Relaxed structures from a DFT study of Ir(EtCp)(chd) adsorbed on Ir(111) precovered with 1.2 (EtCp) per nm²

They can include metastable forms and reference structures, such as a clean host or a free molecule. Learned potentials proposed many of the starting structures, and made any amorphous part.

A slab (C27H35Ir151), relaxed in rev-vdW-DF2 with the first 100 atoms held:
213
Lattice="13.643 0 0 -6.8215 11.8152 0 0 0 35" pbc="T T F"
Ir 1.364 0.788 6
Ir 4.093 0.788 6
Ir 6.821 0.788 6
Ir 9.55 0.788 6
Ir 12.279 0.788 6
Ir 0 3.151 6
Ir 2.729 3.151 6
Ir 5.457 3.151 6
Ir 8.186 3.151 6
Ir 10.914 3.151 6
Ir -1.364 5.514 6
Ir 1.364 5.514 6
Ir 4.093 5.514 6
Ir 6.822 5.514 6
Ir 9.55 5.514 6
Ir -2.729 7.877 6
Ir 0 7.877 6
Ir 2.729 7.877 6
Ir 5.457 7.877 6
Ir 8.186 7.877 6
Ir -4.093 10.24 6
Ir -1.364 10.24 6
Ir 1.364 10.24 6
Ir 4.093 10.24 6
Ir 6.822 10.24 6
Ir 0 0 8.228
Ir 2.729 0 8.228
Ir 5.457 0 8.228
Ir 8.186 0 8.228
Ir 10.914 0 8.228
Ir -1.364 2.363 8.228
Ir 1.364 2.363 8.228
Ir 4.093 2.363 8.228
Ir 6.822 2.363 8.228
Ir 9.55 2.363 8.228
Ir -2.729 4.726 8.228
Ir 0 4.726 8.228
Ir 2.729 4.726 8.228
Ir 5.457 4.726 8.228
Ir 8.186 4.726 8.228
Ir -4.093 7.089 8.228
Ir -1.364 7.089 8.228
Ir 1.364 7.089 8.228
Ir 4.093 7.089 8.228
Ir 6.821 7.089 8.228
Ir -5.457 9.452 8.228
Ir -2.729 9.452 8.228
Ir 0 9.452 8.228
Ir 2.729 9.452 8.228
Ir 5.457 9.452 8.228
Ir 0 1.575 10.456
Ir 2.729 1.575 10.456
Ir 5.457 1.575 10.456
Ir 8.186 1.575 10.456
Ir 10.914 1.575 10.456
Ir -1.364 3.938 10.456
Ir 1.364 3.938 10.456
Ir 4.093 3.938 10.456
Ir 6.822 3.938 10.456
Ir 9.55 3.938 10.456
Ir -2.729 6.301 10.456
Ir 0 6.301 10.456
Ir 2.729 6.301 10.456
Ir 5.457 6.301 10.456
Ir 8.186 6.301 10.456
Ir -4.093 8.665 10.456
Ir -1.364 8.665 10.456
Ir 1.364 8.665 10.456
Ir 4.093 8.665 10.456
Ir 6.821 8.665 10.456
Ir -5.457 11.027 10.456
Ir -2.729 11.027 10.456
Ir 0 11.027 10.456
Ir 2.729 11.027 10.456
Ir 5.457 11.027 10.456
Ir 1.364 0.788 12.684
Ir 4.093 0.788 12.684
Ir 6.821 0.788 12.684
Ir 9.55 0.788 12.684
Ir 12.279 0.788 12.684
Ir 0 3.151 12.684
Ir 2.729 3.151 12.684
Ir 5.457 3.151 12.684
Ir 8.186 3.151 12.684
Ir 10.914 3.151 12.684
Ir -1.364 5.514 12.684
Ir 1.364 5.514 12.684
Ir 4.093 5.514 12.684
Ir 6.822 5.514 12.684
Ir 9.55 5.514 12.684
Ir -2.729 7.877 12.684
Ir 0 7.877 12.684
Ir 2.729 7.877 12.684
Ir 5.457 7.877 12.684
Ir 8.186 7.877 12.684
Ir -4.093 10.24 12.684
Ir -1.364 10.24 12.684
Ir 1.364 10.24 12.684
Ir 4.093 10.24 12.684
Ir 6.822 10.24 12.684
Ir 0.008 0.009 14.909
Ir 2.724 0.018 14.908
Ir 5.457 0.003 14.893
Ir 10.925 0 14.886
Ir -1.349 2.352 14.917
Ir 1.366 2.359 14.922
Ir 4.071 2.352 14.923
Ir 6.818 2.367 14.897
Ir 9.552 2.366 14.893
Ir -2.727 4.725 14.894
Ir 0.009 4.715 14.904
Ir 2.729 4.717 14.904
Ir 5.459 4.735 14.908
Ir 8.187 4.749 14.917
Ir -1.365 7.085 14.894
Ir 1.37 7.081 14.891
Ir 4.105 7.084 14.907
Ir 6.825 7.091 14.92
Ir 9.533 7.081 14.905
Ir 2.737 9.448 14.894
Ir 5.477 9.447 14.918
Ir 8.174 9.447 14.915
Ir -2.738 9.452 14.898
Ir 0 9.454 14.893
Ir 1.362 11.812 14.897
Ir 5.477 1.563 17.074
Ir 8.187 1.572 17.08
Ir 10.887 1.563 17.079
Ir 4.115 3.948 17.062
Ir 6.827 3.9 17.06
Ir 9.563 3.926 17.073
Ir -1.393 3.96 17.056
Ir -2.711 6.292 17.074
Ir -0.003 6.316 17.081
Ir 2.721 6.313 17.076
Ir -4.056 8.679 17.053
Ir -1.367 8.656 17.075
Ir 1.367 8.661 17.068
Ir 4.054 8.682 17.062
Ir -5.447 11.019 17.052
Ir -2.714 11.017 17.067
Ir 0.008 11.016 17.112
Ir 2.731 11.031 17.072
Ir 5.427 11.036 17.07
Ir 1.369 3.97 17.154
Ir 5.439 6.287 17.161
Ir -0.032 1.572 17.258
Ir 2.765 1.583 17.338
Ir 8.202 6.27 17.317
Ir 6.812 8.691 17.258
C 1.326 3.376 19.197
C 5.955 6.608 19.202
C 0.555 1.11 19.311
C 0.129 2.482 19.254
C 8.286 7.127 19.336
C 6.129 8.093 19.26
C 7.531 8.41 19.305
C 2.043 1.099 19.352
C 2.515 2.463 19.361
C 7.342 6.037 19.351
H 9.517 4.153 19.544
H 5.234 1.551 19.59
H -0.832 2.834 19.636
H 4.14 3.842 19.613
H 6.981 3.933 19.584
H 5.346 8.745 19.65
H 7.173 0.074 19.734
H -0.038 0.301 19.741
H 0.679 6.632 19.695
H 7.943 9.324 19.736
H 2.585 0.269 19.809
H 1.307 4.268 19.837
H 9.284 7.07 19.773
H 5.179 6.178 19.851
H -2.149 10.84 19.943
C 0.101 10.838 19.864
C 7.503 4.75 20.128
H 2.945 7.545 20.103
H 2.124 9.886 20.115
C -1.215 10.298 20.064
C 3.695 2.979 20.154
C 1.042 9.783 20.163
C -1.082 8.916 20.411
C 4.776 1.971 20.508
C 8.922 4.319 20.463
C 0.324 8.571 20.452
C 0.87 7.19 20.64
H -1.901 8.216 20.566
H 8.915 3.372 21.023
C 2.363 7.145 20.951
H 4.381 1.135 21.105
H 5.579 2.449 21.09
H 3.271 3.404 21.087
H 6.929 4.889 21.068
H 9.448 5.074 21.069
H 2.696 6.11 21.119
H 0.288 6.678 21.425
H 2.599 7.736 21.851
Ir -0.111 10.051 22.034
H 2.189 11.177 23.208
H 6.869 0.696 23.47
C 1.294 10.646 23.55
C 0.09 11.434 23.644
H -1.722 8.579 23.782
C -1.099 10.649 23.821
H -2.095 11.094 23.812
C -0.841 9.225 23.862
H 2.389 8.912 24.19
H 0.475 7.629 24.419
C 1.55 9.528 24.548
C 0.282 8.671 24.72
H 1.871 9.96 25.514
H -0.035 8.634 25.778

A slab (C27H35Ir151), relaxed in rev-vdW-DF2 with the first 100 atoms held:
213
Lattice="13.643 0 0 -6.8215 11.8152 0 0 0 35" pbc="T T F"
Ir 1.364 0.788 6
Ir 4.093 0.788 6
Ir 6.821 0.788 6
Ir 9.55 0.788 6
Ir 12.279 0.788 6
Ir 0 3.151 6
Ir 2.729 3.151 6
Ir 5.457 3.151 6
Ir 8.186 3.151 6
Ir 10.914 3.151 6
Ir -1.364 5.514 6
Ir 1.364 5.514 6
Ir 4.093 5.514 6
Ir 6.822 5.514 6
Ir 9.55 5.514 6
Ir -2.729 7.877 6
Ir 0 7.877 6
Ir 2.729 7.877 6
Ir 5.457 7.877 6
Ir 8.186 7.877 6
Ir -4.093 10.24 6
Ir -1.364 10.24 6
Ir 1.364 10.24 6
Ir 4.093 10.24 6
Ir 6.822 10.24 6
Ir 0 0 8.228
Ir 2.729 0 8.228
Ir 5.457 0 8.228
Ir 8.186 0 8.228
Ir 10.914 0 8.228
Ir -1.364 2.363 8.228
Ir 1.364 2.363 8.228
Ir 4.093 2.363 8.228
Ir 6.822 2.363 8.228
Ir 9.55 2.363 8.228
Ir -2.729 4.726 8.228
Ir 0 4.726 8.228
Ir 2.729 4.726 8.228
Ir 5.457 4.726 8.228
Ir 8.186 4.726 8.228
Ir -4.093 7.089 8.228
Ir -1.364 7.089 8.228
Ir 1.364 7.089 8.228
Ir 4.093 7.089 8.228
Ir 6.821 7.089 8.228
Ir -5.457 9.452 8.228
Ir -2.729 9.452 8.228
Ir 0 9.452 8.228
Ir 2.729 9.452 8.228
Ir 5.457 9.452 8.228
Ir 0 1.575 10.456
Ir 2.729 1.575 10.456
Ir 5.457 1.575 10.456
Ir 8.186 1.575 10.456
Ir 10.914 1.575 10.456
Ir -1.364 3.938 10.456
Ir 1.364 3.938 10.456
Ir 4.093 3.938 10.456
Ir 6.822 3.938 10.456
Ir 9.55 3.938 10.456
Ir -2.729 6.301 10.456
Ir 0 6.301 10.456
Ir 2.729 6.301 10.456
Ir 5.457 6.301 10.456
Ir 8.186 6.301 10.456
Ir -4.093 8.665 10.456
Ir -1.364 8.665 10.456
Ir 1.364 8.665 10.456
Ir 4.093 8.665 10.456
Ir 6.821 8.665 10.456
Ir -5.457 11.027 10.456
Ir -2.729 11.027 10.456
Ir 0 11.027 10.456
Ir 2.729 11.027 10.456
Ir 5.457 11.027 10.456
Ir 1.364 0.788 12.684
Ir 4.093 0.788 12.684
Ir 6.821 0.788 12.684
Ir 9.55 0.788 12.684
Ir 12.279 0.788 12.684
Ir 0 3.151 12.684
Ir 2.729 3.151 12.684
Ir 5.457 3.151 12.684
Ir 8.186 3.151 12.684
Ir 10.914 3.151 12.684
Ir -1.364 5.514 12.684
Ir 1.364 5.514 12.684
Ir 4.093 5.514 12.684
Ir 6.822 5.514 12.684
Ir 9.55 5.514 12.684
Ir -2.729 7.877 12.684
Ir 0 7.877 12.684
Ir 2.729 7.877 12.684
Ir 5.457 7.877 12.684
Ir 8.186 7.877 12.684
Ir -4.093 10.24 12.684
Ir -1.364 10.24 12.684
Ir 1.364 10.24 12.684
Ir 4.093 10.24 12.684
Ir 6.822 10.24 12.684
Ir 5.456 0.003 14.916
Ir 8.172 0.003 14.908
Ir 10.909 0.002 14.894
Ir 1.373 2.359 14.896
Ir 4.115 2.352 14.912
Ir 6.814 2.365 14.937
Ir 9.548 2.379 14.92
Ir 12.274 2.366 14.888
Ir 0 4.73 14.889
Ir 2.735 4.731 14.91
Ir 5.468 4.72 14.903
Ir 8.188 4.726 14.918
Ir 10.892 4.717 14.91
Ir -1.371 7.095 14.897
Ir 1.371 7.086 14.902
Ir 4.084 7.077 14.923
Ir 6.839 7.081 14.918
Ir 9.535 7.075 14.912
Ir -5.447 9.447 14.887
Ir 5.459 9.448 14.895
Ir -2.728 9.466 14.915
Ir -0.004 9.466 14.899
Ir 2.726 9.45 14.889
Ir -6.818 11.813 14.891
Ir -4.073 11.807 14.91
Ir 8.227 1.55 17.05
Ir -0.001 1.572 17.075
Ir 2.693 1.596 17.051
Ir 10.934 1.562 17.076
Ir -1.341 3.926 17.073
Ir 1.343 3.92 17.07
Ir 4.091 3.94 17.062
Ir 6.806 3.955 17.14
Ir -2.689 6.312 17.052
Ir -0.015 6.294 17.076
Ir 5.45 6.322 17.056
Ir -1.356 8.626 17.059
Ir -4.11 8.679 17.068
Ir 1.369 8.673 17.066
Ir 4.099 8.69 17.071
Ir 6.816 8.691 17.076
Ir -5.483 11.023 17.069
Ir 2.744 11.017 17.076
Ir 5.459 11.033 17.089
Ir 2.746 6.31 17.21
Ir 0.026 11.002 17.159
Ir 5.452 1.584 17.276
Ir 9.579 3.93 17.288
Ir 8.186 6.351 17.318
Ir -2.758 11.001 17.274
H 1.881 6.161 18.819
C 7.294 4.212 19.192
C -0.485 11.265 19.215
C 6.129 0.937 19.26
C 4.725 1.248 19.315
C 8.679 3.645 19.273
C 9.633 4.721 19.325
C 7.485 5.69 19.296
C -1.883 10.709 19.262
C -2.846 11.775 19.316
C 8.885 6.019 19.396
C 2.933 6.293 19.434
H 6.902 1.581 19.681
H 8.883 2.652 19.679
H -0.728 3.59 19.742
H 3.234 4.111 19.697
H 6.693 6.331 19.687
H -3.293 7.553 19.729
H 8.074 8.744 19.715
H -2.066 9.709 19.664
H 4.314 2.147 19.776
H 6.517 3.773 19.833
H 10.62 4.628 19.78
H -3.842 11.691 19.755
H 2.481 8.357 19.886
H -1.031 6.209 19.996
H 0.585 9.59 20.011
H 1.517 11.086 19.989
C 3.344 5.1 20.154
C 9.461 7.139 20.238
C 0.514 10.675 20.201
C 2.993 7.474 20.282
H 5.078 7.978 20.271
H 0.197 1.406 20.446
H 1.472 2.644 20.481
C 8.496 8.261 20.612
C -0.529 3.415 20.818
C 0.53 2.324 20.954
C -0.551 6.02 20.958
C 4.293 7.742 21.017
H -1.484 3.055 21.248
Ir 1.718 5.99 21.181
H -3.801 6.664 21.165
H 7.661 7.889 21.226
H -4.624 9.035 21.194
C -0.187 4.727 21.459
C 3.75 5.352 21.514
H 4.185 8.64 21.645
H 5.719 6.217 21.719
C 0.131 10.937 21.664
H -0.242 8.094 21.771
H 6.93 0.2 21.886
C 4.662 6.513 21.865
C -0.105 7.022 21.88
H -0.866 10.532 21.9
H 0.736 2.077 22.008
H 3.871 4.46 22.14
H 0.858 10.471 22.346
C 0.511 4.944 22.697
H 4.551 6.736 22.938
C 0.54 6.361 22.983
H 0.922 4.166 23.336
H 0.94 6.833 23.875

A slab (C27H35Ir151), relaxed in rev-vdW-DF2 with the first 100 atoms held:
213
Lattice="13.643 0 0 -6.8215 11.8152 0 0 0 35" pbc="T T F"
Ir 1.364 0.788 6
Ir 4.093 0.788 6
Ir 6.821 0.788 6
Ir 9.55 0.788 6
Ir 12.279 0.788 6
Ir 0 3.151 6
Ir 2.729 3.151 6
Ir 5.457 3.151 6
Ir 8.186 3.151 6
Ir 10.914 3.151 6
Ir -1.364 5.514 6
Ir 1.364 5.514 6
Ir 4.093 5.514 6
Ir 6.822 5.514 6
Ir 9.55 5.514 6
Ir -2.729 7.877 6
Ir 0 7.877 6
Ir 2.729 7.877 6
Ir 5.457 7.877 6
Ir 8.186 7.877 6
Ir -4.093 10.24 6
Ir -1.364 10.24 6
Ir 1.364 10.24 6
Ir 4.093 10.24 6
Ir 6.822 10.24 6
Ir 0 0 8.228
Ir 2.729 0 8.228
Ir 5.457 0 8.228
Ir 8.186 0 8.228
Ir 10.914 0 8.228
Ir -1.364 2.363 8.228
Ir 1.364 2.363 8.228
Ir 4.093 2.363 8.228
Ir 6.822 2.363 8.228
Ir 9.55 2.363 8.228
Ir -2.729 4.726 8.228
Ir 0 4.726 8.228
Ir 2.729 4.726 8.228
Ir 5.457 4.726 8.228
Ir 8.186 4.726 8.228
Ir -4.093 7.089 8.228
Ir -1.364 7.089 8.228
Ir 1.364 7.089 8.228
Ir 4.093 7.089 8.228
Ir 6.821 7.089 8.228
Ir -5.457 9.452 8.228
Ir -2.729 9.452 8.228
Ir 0 9.452 8.228
Ir 2.729 9.452 8.228
Ir 5.457 9.452 8.228
Ir 0 1.575 10.456
Ir 2.729 1.575 10.456
Ir 5.457 1.575 10.456
Ir 8.186 1.575 10.456
Ir 10.914 1.575 10.456
Ir -1.364 3.938 10.456
Ir 1.364 3.938 10.456
Ir 4.093 3.938 10.456
Ir 6.822 3.938 10.456
Ir 9.55 3.938 10.456
Ir -2.729 6.301 10.456
Ir 0 6.301 10.456
Ir 2.729 6.301 10.456
Ir 5.457 6.301 10.456
Ir 8.186 6.301 10.456
Ir -4.093 8.665 10.456
Ir -1.364 8.665 10.456
Ir 1.364 8.665 10.456
Ir 4.093 8.665 10.456
Ir 6.821 8.665 10.456
Ir -5.457 11.027 10.456
Ir -2.729 11.027 10.456
Ir 0 11.027 10.456
Ir 2.729 11.027 10.456
Ir 5.457 11.027 10.456
Ir 1.364 0.788 12.684
Ir 4.093 0.788 12.684
Ir 6.821 0.788 12.684
Ir 9.55 0.788 12.684
Ir 12.279 0.788 12.684
Ir 0 3.151 12.684
Ir 2.729 3.151 12.684
Ir 5.457 3.151 12.684
Ir 8.186 3.151 12.684
Ir 10.914 3.151 12.684
Ir -1.364 5.514 12.684
Ir 1.364 5.514 12.684
Ir 4.093 5.514 12.684
Ir 6.822 5.514 12.684
Ir 9.55 5.514 12.684
Ir -2.729 7.877 12.684
Ir 0 7.877 12.684
Ir 2.729 7.877 12.684
Ir 5.457 7.877 12.684
Ir 8.186 7.877 12.684
Ir -4.093 10.24 12.684
Ir -1.364 10.24 12.684
Ir 1.364 10.24 12.684
Ir 4.093 10.24 12.684
Ir 6.822 10.24 12.684
Ir 0.003 0.001 14.918
Ir 5.461 0.002 14.907
Ir 8.184 0.003 14.909
Ir 10.927 0.003 14.899
Ir 1.346 2.347 14.916
Ir -1.351 2.357 14.918
Ir 4.091 2.364 14.893
Ir 6.825 2.378 14.911
Ir 9.552 2.371 14.903
Ir -0.001 4.719 14.888
Ir 2.732 4.722 14.894
Ir 5.484 4.717 14.912
Ir 8.186 4.728 14.919
Ir 10.905 4.722 14.908
Ir -1.37 7.084 14.892
Ir 1.364 7.088 14.887
Ir 4.101 7.087 14.897
Ir 6.836 7.081 14.912
Ir 9.531 7.082 14.924
Ir -5.454 9.464 14.92
Ir -2.735 9.453 14.89
Ir -0.002 9.463 14.902
Ir 2.736 9.456 14.885
Ir 5.465 9.457 14.905
Ir -4.113 11.809 14.911
Ir 8.19 1.548 17.058
Ir 2.76 1.593 17.053
Ir 5.439 1.572 17.075
Ir 10.891 1.581 17.055
Ir 4.074 3.935 17.066
Ir 9.581 3.931 17.14
Ir -1.349 3.962 17.073
Ir 1.371 3.968 17.073
Ir -2.688 6.323 17.066
Ir 0.006 6.308 17.082
Ir 2.726 6.303 17.078
Ir 5.423 6.321 17.053
Ir 6.819 8.645 17.055
Ir -4.07 8.675 17.081
Ir -1.362 8.655 17.069
Ir 1.375 8.655 17.066
Ir 4.075 8.653 17.079
Ir -2.721 11.016 17.071
Ir 0 11.012 17.145
Ir 2.729 11.019 17.066
Ir 5.428 11.003 17.139
Ir -0.009 1.613 17.308
Ir 6.794 3.909 17.311
Ir 8.183 6.318 17.284
Ir -5.438 11.021 17.289
C 9.125 4.242 19.187
C 5.919 11.248 19.186
C 1.418 0.007 19.327
C 12.889 0.913 19.282
C 7.773 3.622 19.287
C 8.874 5.715 19.27
C 7.455 5.954 19.326
C 7.316 10.719 19.272
C 0.634 1.286 19.39
C 6.748 4.631 19.394
H 7.276 0.207 19.593
H 12.075 1.533 19.662
H 4.951 2.448 19.749
H 7.65 2.611 19.677
H 1.995 2.923 19.729
H 4.652 4.992 19.748
H 9.624 6.399 19.674
H 0.202 6.784 19.716
H 7.53 9.73 19.68
C 0.085 11.002 19.687
H 9.922 3.825 19.815
H -0.355 3.934 19.769
H 7.002 6.843 19.77
H 5.153 10.773 19.811
H -4.414 11.762 19.785
H -2.132 11.317 19.918
H 1.988 9.816 19.962
C -1.275 10.654 20.016
H 2.555 7.456 20.135
C 0.905 9.858 20.056
C 1.152 2.427 20.243
C 5.503 4.499 20.25
C 0.056 8.766 20.434
C -1.298 9.289 20.438
C 5.127 3.072 20.643
C 0.106 3.46 20.653
C 0.444 7.339 20.653
H -2.19 8.708 20.664
C 1.921 7.134 20.977
H 1.581 1.966 21.155
H 5.915 2.592 21.247
H 4.201 3.071 21.238
H 5.694 5.087 21.17
H 2.137 6.069 21.153
H -0.693 3.007 21.261
H 0.572 4.257 21.25
H -0.199 6.905 21.437
H 2.214 7.703 21.874
Ir -0.122 10.369 21.951
H 2.379 11.091 23.052
H 7.364 1.009 23.241
C 1.403 10.762 23.424
C 0.377 11.772 23.482
H 4.992 0.069 23.674
C -0.942 11.251 23.704
H -1.96 9.343 23.775
C -0.969 9.807 23.82
H 2.141 8.878 24.139
H 0.014 8.012 24.451
C 1.446 9.664 24.472
C 0.037 9.086 24.696
H 1.863 10.068 25.413
H -0.266 9.169 25.756

A slab (C27H35Ir151), relaxed in rev-vdW-DF2 with the first 100 atoms held:
213
Lattice="13.643 0 0 -6.8215 11.8152 0 0 0 35" pbc="T T F"
Ir 1.364 0.788 6
Ir 4.093 0.788 6
Ir 6.821 0.788 6
Ir 9.55 0.788 6
Ir 12.279 0.788 6
Ir 0 3.151 6
Ir 2.729 3.151 6
Ir 5.457 3.151 6
Ir 8.186 3.151 6
Ir 10.914 3.151 6
Ir -1.364 5.514 6
Ir 1.364 5.514 6
Ir 4.093 5.514 6
Ir 6.822 5.514 6
Ir 9.55 5.514 6
Ir -2.729 7.877 6
Ir 0 7.877 6
Ir 2.729 7.877 6
Ir 5.457 7.877 6
Ir 8.186 7.877 6
Ir -4.093 10.24 6
Ir -1.364 10.24 6
Ir 1.364 10.24 6
Ir 4.093 10.24 6
Ir 6.822 10.24 6
Ir 0 0 8.228
Ir 2.729 0 8.228
Ir 5.457 0 8.228
Ir 8.186 0 8.228
Ir 10.914 0 8.228
Ir -1.364 2.363 8.228
Ir 1.364 2.363 8.228
Ir 4.093 2.363 8.228
Ir 6.822 2.363 8.228
Ir 9.55 2.363 8.228
Ir -2.729 4.726 8.228
Ir 0 4.726 8.228
Ir 2.729 4.726 8.228
Ir 5.457 4.726 8.228
Ir 8.186 4.726 8.228
Ir -4.093 7.089 8.228
Ir -1.364 7.089 8.228
Ir 1.364 7.089 8.228
Ir 4.093 7.089 8.228
Ir 6.821 7.089 8.228
Ir -5.457 9.452 8.228
Ir -2.729 9.452 8.228
Ir 0 9.452 8.228
Ir 2.729 9.452 8.228
Ir 5.457 9.452 8.228
Ir 0 1.575 10.456
Ir 2.729 1.575 10.456
Ir 5.457 1.575 10.456
Ir 8.186 1.575 10.456
Ir 10.914 1.575 10.456
Ir -1.364 3.938 10.456
Ir 1.364 3.938 10.456
Ir 4.093 3.938 10.456
Ir 6.822 3.938 10.456
Ir 9.55 3.938 10.456
Ir -2.729 6.301 10.456
Ir 0 6.301 10.456
Ir 2.729 6.301 10.456
Ir 5.457 6.301 10.456
Ir 8.186 6.301 10.456
Ir -4.093 8.665 10.456
Ir -1.364 8.665 10.456
Ir 1.364 8.665 10.456
Ir 4.093 8.665 10.456
Ir 6.821 8.665 10.456
Ir -5.457 11.027 10.456
Ir -2.729 11.027 10.456
Ir 0 11.027 10.456
Ir 2.729 11.027 10.456
Ir 5.457 11.027 10.456
Ir 1.364 0.788 12.684
Ir 4.093 0.788 12.684
Ir 6.821 0.788 12.684
Ir 9.55 0.788 12.684
Ir 12.279 0.788 12.684
Ir 0 3.151 12.684
Ir 2.729 3.151 12.684
Ir 5.457 3.151 12.684
Ir 8.186 3.151 12.684
Ir 10.914 3.151 12.684
Ir -1.364 5.514 12.684
Ir 1.364 5.514 12.684
Ir 4.093 5.514 12.684
Ir 6.822 5.514 12.684
Ir 9.55 5.514 12.684
Ir -2.729 7.877 12.684
Ir 0 7.877 12.684
Ir 2.729 7.877 12.684
Ir 5.457 7.877 12.684
Ir 8.186 7.877 12.684
Ir -4.093 10.24 12.684
Ir -1.364 10.24 12.684
Ir 1.364 10.24 12.684
Ir 4.093 10.24 12.684
Ir 6.822 10.24 12.684
Ir 0.008 0.008 14.908
Ir 2.724 0.017 14.906
Ir 5.454 0.004 14.886
Ir 10.926 0 14.887
Ir -1.348 2.352 14.918
Ir 1.366 2.359 14.922
Ir 4.071 2.352 14.923
Ir 6.817 2.368 14.897
Ir 9.552 2.367 14.894
Ir -2.726 4.726 14.895
Ir 0.01 4.715 14.904
Ir 2.729 4.717 14.905
Ir 5.459 4.735 14.909
Ir 8.187 4.75 14.917
Ir -1.365 7.087 14.898
Ir 1.371 7.082 14.894
Ir 4.105 7.084 14.907
Ir 6.825 7.092 14.92
Ir 9.534 7.081 14.906
Ir 0 9.449 14.892
Ir 2.738 9.448 14.895
Ir 5.477 9.447 14.918
Ir 8.174 9.448 14.916
Ir -2.738 9.451 14.9
Ir 1.366 11.814 14.889
Ir 5.478 1.559 17.075
Ir 8.186 1.567 17.081
Ir 10.887 1.563 17.079
Ir 4.114 3.949 17.062
Ir 6.828 3.9 17.06
Ir 9.564 3.926 17.074
Ir -1.392 3.96 17.057
Ir -2.711 6.293 17.075
Ir -0.002 6.315 17.08
Ir 2.722 6.314 17.077
Ir -4.055 8.68 17.054
Ir -1.362 8.662 17.086
Ir 1.365 8.668 17.075
Ir 4.054 8.683 17.062
Ir -5.447 11.018 17.052
Ir -2.709 11.02 17.066
Ir 0.007 11.024 17.078
Ir 2.725 11.033 17.074
Ir 5.426 11.036 17.07
Ir 1.371 3.968 17.157
Ir 5.439 6.287 17.161
Ir -0.032 1.572 17.258
Ir 2.766 1.581 17.333
Ir 8.202 6.271 17.317
Ir 6.812 8.691 17.258
C 1.337 3.363 19.199
C 5.953 6.608 19.202
C 0.555 1.101 19.308
C 2.043 1.083 19.346
C 0.136 2.475 19.256
C 8.284 7.127 19.337
C 6.128 8.092 19.261
C 7.529 8.409 19.306
C 2.523 2.444 19.359
C 7.341 6.036 19.352
H 9.514 4.149 19.54
H 5.24 1.508 19.584
H -0.822 2.832 19.639
H 4.157 3.81 19.623
H 6.978 3.932 19.586
H 0.613 6.497 19.64
H -0.041 0.294 19.739
H 5.344 8.745 19.65
H 7.942 9.322 19.738
H 2.583 0.248 19.796
H 1.323 4.252 19.842
H 9.281 7.069 19.776
H 5.178 6.176 19.851
H -2.109 10.761 19.999
H 0.42 11.765 19.976
C 7.502 4.75 20.127
H 2.889 7.34 20.11
C -1.193 10.19 20.124
C 0.142 10.721 20.106
C 3.707 2.945 20.155
H 2.146 9.69 20.248
C -1.104 8.777 20.312
C 1.062 9.619 20.273
H -1.94 8.084 20.382
C 0.283 8.418 20.449
C 4.782 1.928 20.503
C 8.921 4.317 20.46
C 0.799 7.02 20.606
C 2.284 6.938 20.941
H 8.914 3.371 21.021
H 4.381 1.091 21.095
H 5.587 2.397 21.089
H 3.286 3.364 21.093
H 6.931 4.889 21.068
H 9.449 5.072 21.064
H 2.596 5.896 21.102
H 0.193 6.492 21.361
H 2.517 7.511 21.853
Ir -0.14 9.84 22.107
H 7.434 0.519 23.132
C 0.506 11.313 23.516
C -0.846 10.891 23.814
H -1.721 11.543 23.769
H 0.232 7.683 23.864
C 0.299 8.776 23.916
H 2.607 11.068 23.865
C -0.959 9.477 24.038
H 2.424 8.785 24.217
H -1.926 8.988 24.166
C 1.661 10.828 24.374
C 1.54 9.311 24.61
H 1.672 11.38 25.333
H 1.494 9.078 25.69
